Relaxed structures from a DFT study of B2H6 adsorbed on fluorinated β-Ga2O3(010), with 2.9 terminal F and 8.7 bridging F per nm²

They can include metastable forms and reference structures, such as a clean host or a free molecule. Learned potentials proposed many of the starting structures, and made any amorphous part.

A slab (B2F32Ga48H6O56), relaxed in r2SCAN+rVV10 with the first 48 atoms held:
144
Lattice="11.595 0 0 -2.9132 11.8541 0 0 0 31" pbc="T T F"
F 0.421 1.846 5.002
F 6.207 1.847 5.006
F 2.45 10.017 5.001
F 8.243 10.016 5
F 1.438 5.93 5.186
F 7.235 5.929 5.186
F 4.337 5.929 5.371
F 10.134 5.93 5.371
Ga 0.072 5.023 6.224
Ga 5.868 5.022 6.224
Ga 2.802 6.839 6.224
Ga 8.6 6.838 6.224
F 1.545 0.019 6.572
F 7.342 0.02 6.572
Ga 1.179 1.976 6.566
Ga 6.975 1.976 6.567
O 1.456 3.825 6.609
F 4.438 3.794 6.647
O 7.253 3.825 6.608
F 10.237 3.793 6.646
O 1.418 8.035 6.608
O 7.216 8.034 6.609
F -1.565 8.067 6.646
F 4.232 8.066 6.645
Ga 1.692 9.885 6.566
Ga 7.489 9.884 6.566
F 1.327 11.842 6.574
F 7.125 11.844 6.573
O 0.003 5.939 7.832
O 2.871 5.923 7.832
O 5.801 5.938 7.832
O 8.669 5.922 7.832
O 2.711 2.022 7.922
O 8.508 2.022 7.923
Ga 2.882 4.02 7.894
Ga 8.68 4.019 7.893
Ga -0.009 7.841 7.893
Ga 5.79 7.84 7.894
O 0.161 9.838 7.921
O 5.959 9.839 7.92
Ga 4.268 1.071 8.055
Ga 10.066 1.071 8.054
O 0.104 1.823 8.086
O 5.9 1.823 8.087
O 2.77 10.037 8.085
O 8.567 10.038 8.085
Ga -1.396 10.79 8.053
Ga 4.402 10.79 8.053
Ga -0.032 4.848 9.319
Ga 5.76 4.85 9.323
Ga 2.907 7.011 9.321
Ga 8.704 7.013 9.32
O 4.157 3.966 9.375
O 9.956 3.97 9.374
O -1.286 7.891 9.373
O 4.513 7.891 9.373
O 1.537 3.842 9.471
O 7.336 3.852 9.469
O 1.334 8.013 9.47
O 7.134 8.016 9.47
O 4.266 0.059 9.586
O 10.059 0.062 9.587
Ga 1.344 1.848 9.564
Ga 7.139 1.86 9.56
Ga 1.531 10.003 9.562
Ga 7.334 10.006 9.564
O -1.391 11.789 9.602
O 4.404 11.801 9.587
Ga 2.983 4.066 10.893
Ga 8.781 4.082 10.888
O 0.064 5.871 10.86
O 5.863 5.876 10.861
O 2.81 5.982 10.857
O 8.606 5.995 10.864
Ga -0.115 7.785 10.887
Ga 5.685 7.789 10.891
O 2.79 2.074 10.987
O 8.587 2.091 10.982
O 0.082 9.776 10.992
O 5.878 9.778 10.98
Ga 4.366 1.082 11.126
Ga 10.157 1.085 11.128
O 0.18 1.941 11.087
O 5.967 1.97 11.076
O 2.704 9.896 11.079
O 8.499 9.907 11.085
Ga 4.307 10.78 11.128
Ga -1.489 10.786 11.167
O 4.226 4.118 12.367
O 10.017 4.12 12.365
Ga 0.064 4.847 12.386
Ga 5.856 4.87 12.397
Ga 2.82 6.987 12.391
Ga 8.61 7.008 12.395
O -1.348 7.749 12.373
O 4.447 7.746 12.369
O 1.623 3.907 12.521
O 7.413 3.92 12.529
O 1.265 7.939 12.52
O 7.051 7.953 12.529
O 7.247 0.018 12.616
O 10.101 0.006 12.618
Ga 1.444 1.891 12.58
Ga 7.244 1.919 12.555
Ga 1.428 9.947 12.559
Ga 7.218 9.96 12.561
O 1.416 11.85 12.616
O -1.457 11.837 12.694
O 2.878 2.115 13.84
O 8.66 2.123 13.849
F -0.119 2.173 13.78
F 5.691 2.152 13.807
F 2.984 9.716 13.81
F 8.751 9.725 13.804
O 5.79 9.758 13.84
Ga 3.145 3.96 13.88
Ga 8.938 3.969 13.881
F 0.104 5.928 13.868
F 2.788 5.92 13.882
F 5.885 5.946 13.881
F 8.581 5.93 13.881
Ga -0.239 7.885 13.867
Ga 5.527 7.91 13.882
O 0.029 9.73 13.86
Ga 4.268 0.921 14.216
Ga 10.035 0.927 14.226
Ga 4.404 10.955 14.223
Ga -1.373 10.9 14.32
F 5.79 0.007 15.077
F 11.48 0.071 15.1
F 2.947 0.034 15.274
F 8.641 0.015 15.268
F 3.875 4.096 15.46
F 9.666 4.111 15.462
F -0.961 7.685 15.456
F 4.819 7.77 15.472
H -1.777 10.133 15.933
B -1.262 9.823 16.997
H -0.089 9.807 17.119
H -1.819 8.701 17.341
H 7.992 9.587 17.863
H -1.819 10.609 17.88
B 9.128 9.492 18.187
H -2.125 9.185 19.28

A slab (B2F32Ga48H6O56), relaxed in r2SCAN+rVV10 with the first 48 atoms held:
144
Lattice="11.595 0 0 -2.9132 11.8541 0 0 0 31" pbc="T T F"
F 0.421 1.846 5.002
F 6.207 1.847 5.006
F 2.45 10.017 5.001
F 8.243 10.016 5
F 1.438 5.93 5.186
F 7.235 5.929 5.186
F 4.337 5.929 5.371
F 10.134 5.93 5.371
Ga 0.072 5.023 6.224
Ga 5.868 5.022 6.224
Ga 2.802 6.839 6.224
Ga 8.6 6.838 6.224
F 1.545 0.019 6.572
F 7.342 0.02 6.572
Ga 1.179 1.976 6.566
Ga 6.975 1.976 6.567
O 1.456 3.825 6.609
F 4.438 3.794 6.647
O 7.253 3.825 6.608
F 10.237 3.793 6.646
O 1.418 8.035 6.608
O 7.216 8.034 6.609
F -1.565 8.067 6.646
F 4.232 8.066 6.645
Ga 1.692 9.885 6.566
Ga 7.489 9.884 6.566
F 1.327 11.842 6.574
F 7.125 11.844 6.573
O 0.003 5.939 7.832
O 2.871 5.923 7.832
O 5.801 5.938 7.832
O 8.669 5.922 7.832
O 2.711 2.022 7.922
O 8.508 2.022 7.923
Ga 2.882 4.02 7.894
Ga 8.68 4.019 7.893
Ga -0.009 7.841 7.893
Ga 5.79 7.84 7.894
O 0.161 9.838 7.921
O 5.959 9.839 7.92
Ga 4.268 1.071 8.055
Ga 10.066 1.071 8.054
O 0.104 1.823 8.086
O 5.9 1.823 8.087
O 2.77 10.037 8.085
O 8.567 10.038 8.085
Ga -1.396 10.79 8.053
Ga 4.402 10.79 8.053
Ga 5.765 4.848 9.32
Ga -0.033 4.85 9.322
Ga 2.906 7.013 9.319
Ga 8.709 7.01 9.323
O 4.159 3.97 9.374
O 9.957 3.97 9.373
O -1.284 7.894 9.374
O 4.513 7.891 9.374
O 1.54 3.849 9.471
O 7.335 3.845 9.471
O 1.337 8.019 9.47
O 7.133 8.009 9.469
O 4.266 0.071 9.603
O 10.064 0.059 9.587
Ga 1.343 1.858 9.562
Ga 7.135 1.855 9.564
Ga 1.53 10.012 9.565
Ga 7.33 10.001 9.56
O -1.393 11.801 9.586
O 4.409 11.798 9.586
Ga 2.989 4.077 10.89
Ga 8.785 4.072 10.89
O 0.064 5.879 10.858
O 5.862 5.865 10.865
O 2.81 5.991 10.86
O 8.605 5.985 10.861
Ga -0.109 7.795 10.893
Ga 5.687 7.778 10.889
O 2.793 2.085 10.992
O 8.591 2.083 10.98
O 0.084 9.787 10.987
O 5.883 9.769 10.982
Ga 10.162 1.08 11.129
O 0.171 1.964 11.079
O 5.969 1.955 11.086
O 2.695 9.917 11.086
O 8.502 9.889 11.076
Ga -1.492 10.778 11.126
Ga 4.312 10.775 11.126
Ga 4.362 1.074 11.167
O 4.218 4.116 12.38
O 10.021 4.117 12.369
Ga 0.053 4.875 12.392
Ga 5.857 4.852 12.396
Ga 2.811 7.017 12.384
Ga 8.613 6.99 12.397
O -1.353 7.743 12.367
O 4.454 7.741 12.367
O 1.606 3.921 12.522
O 7.416 3.906 12.532
O 7.057 7.94 12.531
O 1.251 7.956 12.521
O 1.457 0.009 12.616
O 7.28 0.001 12.616
Ga 1.447 1.911 12.56
Ga 7.251 1.901 12.559
Ga 7.227 9.941 12.555
Ga 1.43 9.968 12.579
O 7.221 11.842 12.615
O 4.333 0.021 12.693
F -0.108 2.143 13.809
F 5.715 2.137 13.806
O 8.684 2.101 13.833
O -0.002 9.746 13.843
F 2.994 9.687 13.782
O 5.811 9.739 13.848
F 8.78 9.71 13.807
O 2.853 2.128 13.854
Ga 3.101 3.977 13.87
Ga 8.941 3.95 13.883
F 0.085 5.943 13.883
F 2.769 5.939 13.865
F 5.886 5.926 13.884
F 8.58 5.913 13.882
Ga -0.273 7.902 13.881
Ga 5.534 7.891 13.882
Ga 10.066 0.903 14.223
Ga -1.392 10.941 14.22
Ga 4.433 10.932 14.223
Ga 4.255 0.957 14.318
F 2.982 11.792 15.096
F 8.671 11.852 15.078
F -0.08 11.835 15.276
F 5.818 11.849 15.268
F 9.646 4.091 15.473
F 3.764 4.186 15.482
F 4.819 7.749 15.468
F -1.015 7.765 15.455
H 4.405 1.679 16.002
H 7.189 2.495 16.172
H 5.395 3.33 16.704
B 4.822 2.209 17.019
B 6.478 2.676 17.103
H 5.871 1.532 17.397
H 4.02 2.321 17.879
H 6.849 3.165 18.118
